Relaxed structures: FrCu3S2

In FrCu3S2, every Cu atom was replaced by Li, Ag or Au. Each began in the structure of FrCu3S2, and the atoms and the lattice relaxed within its symmetry.

FrCu3S2 (P-3m1), relaxed in BLYP+D4+SOC (our DFT code):
{"group": "P-3m1", "cell": {"a": 5.346, "c": 6.741}, "sites": [["Cu", "3f", 0, 0.5, 0.5], ["Fr", "1a", 0, 0, 0], ["S", "2d", "1/3", "2/3", 0.2697]]}

FrCu3S2 (P-3m1), relaxed in r2SCAN+SOC (our DFT code):
{"group": "P-3m1", "cell": {"a": 5.346, "c": 6.856}, "sites": [["Cu", "3f", 0, 0.5, 0.5], ["Fr", "1a", 0, 0, 0], ["S", "2d", "1/3", "2/3", 0.2798]]}

FrCu3S2 (P-3m1), relaxed in TM (VASP):
{"group": "P-3m1", "cell": {"a": 5.221, "c": 6.735}, "sites": [["Cu", "3f", 0, 0.5, 0.5], ["Fr", "1a", 0, 0, 0], ["S", "2d", "1/3", "2/3", 0.269]]}

FrLi3S2 (P-3m1), relaxed in BLYP+D4+SOC (our DFT code):
{"group": "P-3m1", "cell": {"a": 5.977, "c": 6.487}, "sites": [["Fr", "1a", 0, 0, 0], ["Li", "3f", 0, 0.5, 0.5], ["S", "2d", "1/3", "2/3", 0.2856]]}

FrAg3S2 (P-3m1), relaxed in TM (VASP) (doubtful: it relaxed to a cell whose proportions differ from the given one's by over 8%):
{"group": "P-3m1", "cell": {"a": 5.934, "c": 5.628}, "sites": [["Ag", "3f", 0, 0.5, 0.5], ["Fr", "1a", 0, 0, 0], ["S", "2d", "1/3", "2/3", 0.2063]]}

FrAu3S2 (P-3m1), relaxed in TM (VASP):
{"group": "P-3m1", "cell": {"a": 6.127, "c": 5.086}, "sites": [["Au", "3f", 0, 0.5, 0.5], ["Fr", "1a", 0, 0, 0], ["S", "2d", "1/3", "2/3", 0.1991]]}
